Relaxed structures from a DFT study of interstitial N at the coincidence interface of Al3Sc(111) with Ru(0001)

They can include metastable forms and reference structures, such as a clean host or a free molecule. Learned potentials proposed many of the starting structures, and made any amorphous part.

A slab (Al54NRu52Sc18), relaxed in r2SCAN with the first 25 atoms held:
125
Lattice="8.6688 5.0049 0 -8.6688 5.0049 0 0 0 33.41" pbc="T T F"
Ru -1.451 5.388 12.631
Ru 0.715 7.212 12.631
Ru -1.948 8.176 12.631
Ru -0.724 2.643 12.686
Ru -3.372 3.462 12.69
Ru 3.98 3.913 12.686
Ru -5.941 4.21 12.686
Ru 1.166 4.573 12.726
Ru 6.014 5.797 12.69
Ru -3.962 6.317 12.726
Ru 3.343 6.512 12.69
Ru 0.112 9.886 12.726
Ru 1.995 1.92 12.762
Al 3.46 2.649 14.802
Al -2.259 2.723 14.794
Al 0.631 2.825 14.802
Al 4.817 5.203 14.794
Al -6.775 5.292 14.802
Al 3.427 7.845 14.794
Al -0.731 5.261 14.937
Al -2.418 7.616 14.937
Al 0.465 7.899 14.937
Sc -3.725 5.145 14.993
Sc 7.647 5.262 14.993
Sc 2.063 5.365 14.993
Ru -1.111 1.146 6.503
Ru 3.547 2.308 6.501
Ru 0.882 3.063 6.5
Ru -1.789 3.835 6.504
Ru 5.547 4.231 6.504
Ru -4.45 4.615 6.504
Ru 2.884 4.992 6.504
Ru -7.11 5.383 6.5
Ru 0.206 5.763 6.5
Ru -2.447 6.547 6.5
Ru 4.885 6.921 6.505
Ru 2.226 7.692 6.505
Ru -0.44 8.453 6.5
Ru 1.996 1.917 8.514
Ru -0.673 2.674 8.517
Ru -3.346 3.463 8.523
Ru 3.986 3.85 8.519
Ru -5.994 4.233 8.517
Ru 1.317 4.597 8.515
Ru -1.354 5.377 8.508
Ru 6.005 5.769 8.523
Ru -4.012 6.169 8.516
Ru 3.327 6.528 8.523
Ru 0.674 7.295 8.507
Ru -2.001 8.094 8.507
Ru 0.014 9.999 8.514
Ru -1.085 1.122 10.612
Ru 3.532 2.323 10.616
Ru 0.874 3.05 10.616
Ru -1.798 3.832 10.608
Ru 5.547 4.247 10.609
Ru -4.445 4.657 10.614
Ru 2.841 4.984 10.613
Ru -7.094 5.389 10.616
Ru 0.193 5.745 10.581
Ru -2.46 6.573 10.581
Ru 4.883 6.925 10.595
Ru 2.233 7.69 10.608
Ru -0.419 8.456 10.58
Al 0.55 1.097 17.281
Al -3.779 3.568 17.306
Sc -0.883 3.572 17.305
Al 1.997 3.586 17.282
Sc 4.858 3.587 17.29
Al -5.237 6.093 17.284
Al -2.32 6.082 17.318
Al 0.547 6.116 17.317
Al 3.453 6.113 17.308
Al 6.304 6.099 17.308
Al -0.918 8.583 17.32
Sc 2.002 8.619 17.29
Sc 1.99 1.925 19.649
Al -0.898 1.929 19.675
Al -5.236 4.426 19.666
Al -2.33 4.419 19.686
Al 0.545 4.424 19.674
Al 3.437 4.425 19.666
Al 6.314 4.422 19.676
Al -3.788 6.928 19.663
Sc -0.898 6.927 19.668
Al 1.99 6.942 19.676
Sc 4.882 6.931 19.657
Al 0.545 9.434 19.664
Al -2.337 2.765 22.044
Al 0.538 2.765 22.039
Al 3.436 2.758 22.028
Al -6.676 5.262 22.027
Sc -3.792 5.264 22.04
Al -0.9 5.254 22.046
Sc 1.99 5.265 22.04
Al 4.875 5.262 22.033
Sc 7.768 5.262 22.041
Al -2.343 7.768 22.032
Al 0.543 7.769 22.03
Al 3.432 7.763 22.03
Al 0.548 1.079 24.42
Al -3.805 3.602 24.43
Al 2.002 3.603 24.424
Sc 4.876 3.595 24.375
Al -5.187 6.069 24.438
Al -2.358 6.108 24.432
Al 0.554 6.111 24.429
Al 3.381 6.068 24.442
Al 6.316 6.084 24.423
Sc 1.989 8.604 24.372
Al -0.901 8.67 24.448
Sc -0.899 3.594 24.488
Sc 2.038 1.901 26.717
Sc 4.822 6.903 26.721
Sc -0.904 6.999 26.726
Al -0.906 1.705 26.756
Al -2.52 4.532 26.773
Al 0.726 4.542 26.769
N -0.892 3.583 26.92
Al -5.238 4.429 26.928
Al 3.436 4.429 26.929
Al 6.311 4.425 26.944
Al -3.789 6.939 26.934
Al 1.985 6.944 26.935
Al 0.548 9.432 26.934

A slab (Al54NRu52Sc18), relaxed in r2SCAN with the first 25 atoms held:
125
Lattice="8.6688 5.0049 0 -8.6688 5.0049 0 0 0 33.41" pbc="T T F"
Ru -1.451 5.388 12.631
Ru 0.715 7.212 12.631
Ru -1.948 8.176 12.631
Ru -0.724 2.643 12.686
Ru -3.372 3.462 12.69
Ru 3.98 3.913 12.686
Ru -5.941 4.21 12.686
Ru 1.166 4.573 12.726
Ru 6.014 5.797 12.69
Ru -3.962 6.317 12.726
Ru 3.343 6.512 12.69
Ru 0.112 9.886 12.726
Ru 1.995 1.92 12.762
Al 3.46 2.649 14.802
Al -2.259 2.723 14.794
Al 0.631 2.825 14.802
Al 4.817 5.203 14.794
Al -6.775 5.292 14.802
Al 3.427 7.845 14.794
Al -0.731 5.261 14.937
Al -2.418 7.616 14.937
Al 0.465 7.899 14.937
Sc -3.725 5.145 14.993
Sc 7.647 5.262 14.993
Sc 2.063 5.365 14.993
N 5.997 5.771 5.555
Ru -1.026 1.16 6.438
Ru 5.519 4.145 6.439
Ru 4.822 6.989 6.442
Ru 3.553 2.336 6.495
Ru 0.883 3.047 6.498
Ru -1.757 3.932 6.509
Ru -4.426 4.595 6.496
Ru 2.782 4.977 6.509
Ru -7.142 5.372 6.491
Ru 0.207 5.761 6.505
Ru -2.465 6.551 6.497
Ru 2.236 7.699 6.502
Ru -0.377 8.384 6.504
Ru 1.998 1.909 8.514
Ru -0.672 2.674 8.505
Ru -3.339 3.464 8.514
Ru 3.978 3.859 8.507
Ru -5.99 4.239 8.518
Ru 1.303 4.588 8.529
Ru -1.354 5.393 8.522
Ru -4.021 6.169 8.519
Ru 3.325 6.529 8.512
Ru 0.684 7.288 8.522
Ru -1.999 8.09 8.495
Ru 0.007 9.991 8.503
Ru 6.006 5.77 8.563
Ru -1.081 1.124 10.609
Ru 3.529 2.328 10.615
Ru 0.869 3.043 10.616
Ru -1.799 3.826 10.621
Ru 5.547 4.242 10.604
Ru -4.442 4.656 10.612
Ru 2.844 4.987 10.627
Ru -7.096 5.386 10.613
Ru 0.191 5.745 10.592
Ru -2.464 6.581 10.581
Ru 4.879 6.926 10.592
Ru 2.238 7.689 10.608
Ru -0.421 8.46 10.594
Al 0.55 1.097 17.283
Al -3.78 3.569 17.308
Sc -0.882 3.573 17.296
Al 1.998 3.585 17.282
Sc 4.86 3.589 17.296
Al -5.236 6.094 17.283
Al -2.32 6.084 17.318
Al 0.548 6.118 17.318
Al 3.453 6.113 17.309
Al 6.307 6.1 17.31
Al -0.916 8.583 17.318
Sc 2.002 8.619 17.297
Al -0.897 1.93 19.671
Sc 1.993 1.926 19.65
Al -5.236 4.427 19.672
Al -2.332 4.422 19.681
Al 0.549 4.428 19.668
Al 3.439 4.427 19.671
Al 6.315 4.422 19.682
Al -3.788 6.932 19.669
Sc -0.897 6.931 19.667
Al 1.992 6.945 19.681
Sc 4.882 6.931 19.658
Al 0.546 9.435 19.669
Al -2.343 2.763 22.037
Al 0.547 2.763 22.032
Al 3.435 2.763 22.033
Al -6.679 5.266 22.035
Sc -3.79 5.267 22.041
Al -0.899 5.265 22.039
Sc 1.991 5.266 22.041
Al 4.879 5.265 22.039
Sc 7.769 5.267 22.042
Al -2.344 7.768 22.037
Al 0.546 7.769 22.037
Al 3.436 7.769 22.036
Al 0.519 1.083 24.44
Al -3.79 3.63 24.436
Sc -0.901 3.6 24.374
Al 1.988 3.63 24.435
Sc 4.876 3.6 24.374
Al -5.212 6.089 24.439
Al -2.372 6.087 24.441
Al 0.568 6.089 24.441
Al 3.408 6.088 24.44
Al 6.346 6.088 24.441
Al -0.902 8.637 24.438
Sc 1.988 8.606 24.375
Sc 1.986 1.938 26.722
Sc -0.903 6.943 26.724
Sc 4.875 6.943 26.723
Al -0.903 1.909 26.891
Al -5.213 4.455 26.892
Al -2.372 4.454 26.888
Al 0.566 4.455 26.893
Al 3.406 4.455 26.887
Al 6.344 4.454 26.894
Al -3.792 6.914 26.891
Al 1.986 6.915 26.893
Al 0.516 9.46 26.888

A slab (Al54NRu52Sc18), relaxed in r2SCAN with the first 25 atoms held:
125
Lattice="8.6688 5.0049 0 -8.6688 5.0049 0 0 0 33.41" pbc="T T F"
Ru -1.451 5.388 12.631
Ru 0.715 7.212 12.631
Ru -1.948 8.176 12.631
Ru -0.724 2.643 12.686
Ru -3.372 3.462 12.69
Ru 3.98 3.913 12.686
Ru -5.941 4.21 12.686
Ru 1.166 4.573 12.726
Ru 6.014 5.797 12.69
Ru -3.962 6.317 12.726
Ru 3.343 6.512 12.69
Ru 0.112 9.886 12.726
Ru 1.995 1.92 12.762
Al 3.46 2.649 14.802
Al -2.259 2.723 14.794
Al 0.631 2.825 14.802
Al 4.817 5.203 14.794
Al -6.775 5.292 14.802
Al 3.427 7.845 14.794
Al -0.731 5.261 14.937
Al -2.418 7.616 14.937
Al 0.465 7.899 14.937
Sc -3.725 5.145 14.993
Sc 7.647 5.262 14.993
Sc 2.063 5.365 14.993
Ru -1.111 1.146 6.503
Ru 3.547 2.308 6.502
Ru 0.882 3.063 6.5
Ru -1.789 3.835 6.504
Ru 5.547 4.231 6.504
Ru -4.45 4.615 6.504
Ru 2.883 4.991 6.504
Ru -7.11 5.382 6.5
Ru 0.206 5.763 6.499
Ru -2.447 6.547 6.5
Ru 4.885 6.921 6.505
Ru 2.226 7.691 6.505
Ru -0.44 8.453 6.5
Ru 1.996 1.917 8.514
Ru -0.673 2.674 8.517
Ru -3.346 3.463 8.523
Ru 3.986 3.849 8.519
Ru -5.994 4.233 8.517
Ru 1.317 4.597 8.515
Ru -1.354 5.377 8.507
Ru 6.005 5.769 8.523
Ru -4.012 6.169 8.516
Ru 3.328 6.527 8.523
Ru 0.674 7.295 8.507
Ru -2.001 8.094 8.507
Ru 0.014 9.999 8.514
Ru -1.085 1.122 10.612
Ru 3.532 2.323 10.617
Ru 0.874 3.05 10.616
Ru -1.797 3.832 10.608
Ru 5.548 4.247 10.609
Ru -4.445 4.656 10.613
Ru 2.841 4.984 10.613
Ru -7.094 5.389 10.616
Ru 0.192 5.745 10.581
Ru -2.46 6.573 10.581
Ru 4.884 6.925 10.595
Ru 2.233 7.689 10.608
Ru -0.419 8.455 10.58
Al 0.552 1.097 17.281
Al -3.778 3.569 17.306
Sc -0.882 3.573 17.298
Al 1.999 3.585 17.282
Sc 4.859 3.589 17.296
Al -5.234 6.092 17.285
Al -2.32 6.084 17.317
Al 0.548 6.119 17.317
Al 3.451 6.112 17.308
Al 6.306 6.1 17.307
Al -0.917 8.585 17.32
Sc 2.003 8.62 17.294
Sc 1.998 1.919 19.648
Al -0.893 1.924 19.668
Al -5.232 4.423 19.675
Al -2.332 4.426 19.68
Al 0.548 4.428 19.664
Al 3.438 4.422 19.67
Al 6.315 4.426 19.685
Al -3.787 6.93 19.67
Sc -0.9 6.94 19.665
Al 1.988 6.946 19.68
Sc 4.88 6.929 19.658
Al 0.547 9.434 19.673
Al -2.339 2.762 22.001
Al 0.561 2.755 22.001
Al 3.439 2.761 22.036
Al -6.667 5.251 22.043
Al -0.897 5.281 22.01
Sc 1.987 5.262 22.039
Al 4.866 5.275 22.044
Al -2.351 7.782 22.045
Al 0.55 7.771 22.039
Al 3.437 7.751 22.041
Sc -3.778 5.254 22.063
Sc 7.766 5.28 22.063
Sc -0.877 3.608 24.325
Al 0.543 1.052 24.426
Al 1.991 3.613 24.424
Sc 4.87 3.617 24.393
Al -2.384 6.115 24.425
Al 0.56 6.092 24.427
Al 3.376 6.066 24.447
Sc 2.003 8.586 24.392
Al -3.798 3.618 24.467
Al -5.204 6.09 24.47
Al 6.335 6.078 24.472
Al -0.893 8.635 24.467
N -2.379 2.744 25.578
Sc 1.92 1.907 26.714
Sc -0.958 6.891 26.714
Sc 4.8 6.891 26.817
Al -0.957 1.908 26.927
Al -2.398 4.396 26.921
Al 0.505 4.413 26.875
Al 3.305 4.394 26.887
Al 6.355 4.406 26.939
Al -5.246 4.469 26.941
Al -3.851 6.932 26.906
Al 1.89 6.856 26.896
Al 0.508 9.386 26.901

A slab (Al54NRu52Sc18), relaxed in r2SCAN with the first 25 atoms held:
125
Lattice="8.6688 5.0049 0 -8.6688 5.0049 0 0 0 33.41" pbc="T T F"
Ru -1.451 5.388 12.631
Ru 0.715 7.212 12.631
Ru -1.948 8.176 12.631
Ru -0.724 2.643 12.686
Ru -3.372 3.462 12.69
Ru 3.98 3.913 12.686
Ru -5.941 4.21 12.686
Ru 1.166 4.573 12.726
Ru 6.014 5.797 12.69
Ru -3.962 6.317 12.726
Ru 3.343 6.512 12.69
Ru 0.112 9.886 12.726
Ru 1.995 1.92 12.762
Al 3.46 2.649 14.802
Al -2.259 2.723 14.794
Al 0.631 2.825 14.802
Al 4.817 5.203 14.794
Al -6.775 5.292 14.802
Al 3.427 7.845 14.794
Al -0.731 5.261 14.937
Al -2.418 7.616 14.937
Al 0.465 7.899 14.937
Sc -3.725 5.145 14.993
Sc 7.647 5.262 14.993
Sc 2.063 5.365 14.993
Ru -1.111 1.146 6.503
Ru 3.548 2.308 6.502
Ru 0.882 3.063 6.5
Ru -1.789 3.835 6.504
Ru 5.547 4.231 6.504
Ru -4.45 4.615 6.504
Ru 2.883 4.991 6.504
Ru -7.11 5.382 6.5
Ru 0.207 5.763 6.499
Ru -2.446 6.547 6.5
Ru 4.885 6.921 6.505
Ru 2.226 7.691 6.505
Ru -0.44 8.453 6.5
Ru 1.996 1.917 8.514
Ru -0.673 2.674 8.517
Ru -3.346 3.463 8.523
Ru 3.986 3.85 8.519
Ru -5.994 4.233 8.517
Ru 1.317 4.597 8.515
Ru -1.354 5.377 8.507
Ru 6.005 5.769 8.523
Ru -4.012 6.169 8.516
Ru 3.328 6.527 8.523
Ru 0.674 7.295 8.507
Ru -2.001 8.094 8.507
Ru 0.014 9.999 8.514
Ru -1.085 1.122 10.612
Ru 3.532 2.323 10.616
Ru 0.874 3.05 10.616
Ru -1.798 3.832 10.608
Ru 5.548 4.247 10.609
Ru -4.444 4.656 10.614
Ru 2.841 4.984 10.613
Ru -7.094 5.39 10.616
Ru 0.192 5.745 10.581
Ru -2.46 6.573 10.581
Ru 4.884 6.924 10.595
Ru 2.233 7.689 10.608
Ru -0.419 8.456 10.58
Al 0.551 1.097 17.281
Al -3.779 3.568 17.306
Sc -0.881 3.575 17.297
Al 1.999 3.584 17.282
Sc 4.86 3.588 17.296
Al -5.237 6.093 17.282
Al -2.32 6.083 17.317
Al 0.549 6.119 17.317
Al 3.454 6.113 17.307
Al 6.305 6.1 17.308
Al -0.916 8.583 17.317
Sc 2.002 8.618 17.299
Al -0.895 1.928 19.667
Sc 1.994 1.923 19.653
Al -5.24 4.425 19.671
Al -2.335 4.423 19.677
Al 0.55 4.429 19.664
Al 3.439 4.428 19.667
Al 6.316 4.422 19.679
Al -3.789 6.928 19.665
Sc -0.899 6.93 19.668
Al 1.99 6.946 19.683
Sc 4.88 6.933 19.66
Al 0.545 9.432 19.671
Al -2.341 2.763 22.032
Al 0.55 2.757 22.03
Al 3.439 2.763 22.026
Al -6.678 5.258 22.042
Sc -3.791 5.265 22.027
Sc 1.989 5.264 22.031
Al 4.878 5.27 22.035
Sc 7.767 5.265 22.032
Al -2.337 7.766 22.048
Al 0.549 7.771 22.043
Al 3.429 7.771 22.045
Al -0.898 5.271 22.052
Al 0.524 1.053 24.424
Al -3.773 3.639 24.418
Sc -0.897 3.554 24.372
Al 1.977 3.626 24.403
Sc 4.841 3.621 24.369
Al -5.192 6.095 24.417
Al 0.552 6.086 24.446
Al 3.39 6.106 24.424
Al 6.336 6.079 24.407
Al -0.91 8.619 24.441
Sc 1.999 8.612 24.435
Al -2.362 6.09 24.458
Sc 2.019 1.942 26.681
Sc 4.899 6.963 26.686
Al 0.55 4.373 26.814
Al -5.1 4.515 26.85
Al 6.259 4.47 26.818
Sc -0.818 6.989 26.838
Al -0.876 1.87 26.897
Al -2.328 4.444 26.901
Al 3.387 4.493 26.898
Al -3.775 6.95 26.902
Al 2.132 6.938 27.117
Al 0.617 9.572 27.123
N 0.701 7.867 27.748
